Relaxed surfaces of BaMgPt2O6 (C2/m)

Miller indices refer to the conventional cell with roughly a = 5.2 Å, b = 9.1 Å, c = 6.4 Å, beta = 105.8°. A slab's termination, or an adsorbate's site, needn't be the most stable one. Unless it was free, the lattice is the bulk crystal's, which may come from another functional.

A (001) slab (6 Ba, 6 Mg, 36 O and 12 Pt atoms), relaxed in r2SCAN:
60
Lattice="5.3578 0 0 0 9.1401 0 0 0 34.2496" pbc="T T F"
Ba 0.814 4.57 8.317
O 1.895 0 9.892
O 4.453 1.62 9.921
O 4.453 7.52 9.921
O 1.765 3.059 9.959
O 4.44 4.57 10.022
O 1.765 6.081 9.959
Mg 0.021 0 10.769
Pt 2.706 1.52 10.931
Pt 2.706 7.62 10.931
Pt 0.002 3.027 11.025
Pt 0.002 6.113 11.025
Mg 2.674 4.57 11.119
O 3.574 0 11.915
O 0.931 1.509 11.957
O 3.62 2.989 12.048
O 3.62 6.151 12.048
O 0.931 7.631 11.957
O 0.87 4.57 12.085
Ba 1.792 0 13.997
Ba 4.473 4.57 14.098
O 0.054 0 16.078
O 2.656 1.557 16.081
O 5.331 3.029 16.105
O 2.704 4.57 16.124
O 5.331 6.111 16.105
O 2.656 7.583 16.081
Mg 3.583 0 17.094
Pt 0.902 1.533 17.116
Pt 3.573 3.037 17.134
Pt 3.573 6.103 17.134
Pt 0.902 7.607 17.116
Mg 0.892 4.57 17.155
O 1.771 0 18.125
O 4.502 1.541 18.145
O 4.502 7.599 18.145
O 1.819 3.013 18.168
O 4.421 4.57 18.171
O 1.819 6.127 18.168
Ba 0.002 0 20.151
Ba 2.683 4.57 20.252
O 3.605 0 22.165
O 0.855 1.581 22.201
O 0.855 7.559 22.201
O 3.544 3.061 22.292
O 0.901 4.57 22.335
O 3.544 6.079 22.292
Mg 1.801 0 23.131
Pt 4.473 1.543 23.225
Pt 4.473 7.597 23.225
Pt 1.769 3.05 23.319
Pt 1.769 6.09 23.319
Mg 4.454 4.57 23.481
O 0.035 0 24.227
O 2.71 1.511 24.29
O 0.022 2.95 24.328
O 0.022 6.19 24.328
O 2.71 7.629 24.29
O 2.58 4.57 24.357
Ba 3.661 0 25.933

A (001) slab (3 Ba, 3 Mg, 18 O and 6 Pt atoms), relaxed in r2SCAN with the first 10 atoms held:
30
Lattice="5.2974 0 0 -2.5879 4.6222 0 0 0 32.2068" pbc="T T F"
O 2.678 1.506 14.05
O 0.005 3.073 14.05
O 0.02 0.033 14.06
Pt 4.429 1.55 15.082
Mg 1.809 3.086 15.082
Pt -0.811 4.622 15.082
O 3.527 0.044 16.114
O 0.889 1.516 16.105
O -1.685 3.099 16.114
Ba 0.004 0.007 18.157
O 3.441 0.028 7.95
O -1.657 3.017 7.95
O 0.972 1.658 7.986
Mg 0.01 0.017 8.767
Pt 2.703 1.575 8.937
Pt 0.054 3.127 8.937
O 1.796 0.044 9.958
O -0.839 1.588 9.958
O 1.829 3.119 9.959
Ba 0.898 1.532 11.904
O 4.403 1.557 20.308
O 1.852 3.159 20.323
O -0.792 4.603 20.308
Pt 3.54 0.04 21.345
Mg 0.918 1.567 21.289
Pt -1.695 3.108 21.345
O 0.011 0.019 22.383
O 2.7 1.591 22.39
O 0.069 3.134 22.39
Ba 1.832 3.125 24.235
